Relaxed surfaces of TmNi2Si2 (I4/mmm)

Miller indices refer to the conventional cell with roughly a = 3.9 Å, c = 9.5 Å. A slab's termination, or an adsorbate's site, needn't be the most stable one. Unless it was free, the lattice is the bulk crystal's, which may come from another functional.

A (112) slab (8 Ni, 8 Si and 4 Tm atoms), relaxed in r2SCAN:
20
Lattice="5.4687 0 0 0 5.5262 0 0 0 23.6585" pbc="T T F"
Si 3.023 0 7.642
Tm 4.1 2.763 8.314
Ni 1.372 1.31 8.378
Ni 1.372 4.216 8.378
Si 5.06 0 8.806
Si 1.64 2.763 10.027
Ni 5.403 1.376 10.635
Ni 5.403 4.151 10.635
Tm 2.683 0 10.679
Si 3.701 2.763 11.232
Si 0.256 0 12.426
Ni 4.022 1.387 13.023
Tm 1.274 2.763 12.98
Ni 4.022 4.139 13.023
Si 2.317 0 13.631
Si 4.366 2.763 14.852
Tm 5.326 0 15.345
Ni 2.585 1.453 15.28
Ni 2.585 4.073 15.28
Si 0.934 2.763 16.017

A (112) slab with H added as an adsorbate (1 H, 8 Ni, 8 Si and 4 Tm atoms), relaxed in r2SCAN with the first 11 atoms held:
21
Lattice="5.4687 0 0 0 5.5262 0 0 0 23.6585" pbc="T T F"
Si 3.023 0 6.392
Ni 1.372 1.31 7.128
Tm 4.1 2.763 7.064
Ni 1.372 4.216 7.128
Si 5.06 0 7.556
Si 1.64 2.763 8.777
Tm 2.683 0 9.429
Ni 5.403 1.376 9.385
Ni 5.403 4.151 9.385
Si 3.701 2.763 9.982
Si 0.256 0 11.176
Tm 1.29 2.763 11.745
Ni 4.013 1.384 11.772
Ni 4.013 4.142 11.772
Si 2.302 0 12.369
Si 4.31 2.763 13.609
Tm 5.314 0 14.109
Ni 2.605 1.351 14.148
Ni 2.605 4.176 14.148
Si 0.947 2.763 14.661
H 3.191 0 14.965

A (112) slab with H added as an adsorbate (1 H, 8 Ni, 8 Si and 4 Tm atoms), relaxed in r2SCAN with the first 11 atoms held:
21
Lattice="5.4687 0 0 0 5.5262 0 0 0 23.6585" pbc="T T F"
Si 3.023 0 6.392
Ni 1.372 1.31 7.128
Tm 4.1 2.763 7.064
Ni 1.372 4.216 7.128
Si 5.06 0 7.556
Si 1.64 2.763 8.777
Tm 2.683 0 9.429
Ni 5.403 1.376 9.385
Ni 5.403 4.151 9.385
Si 3.701 2.763 9.982
Si 0.256 0 11.176
Ni 4.038 1.4 11.776
Tm 1.285 2.762 11.756
Ni 4.038 4.126 11.777
Si 2.326 -0.001 12.377
Si 4.341 2.764 13.617
Tm 5.265 0.001 14.028
Ni 2.549 1.485 14.007
Ni 2.546 4.038 14.005
Si 0.92 2.758 14.872
H 0.508 2.767 16.32
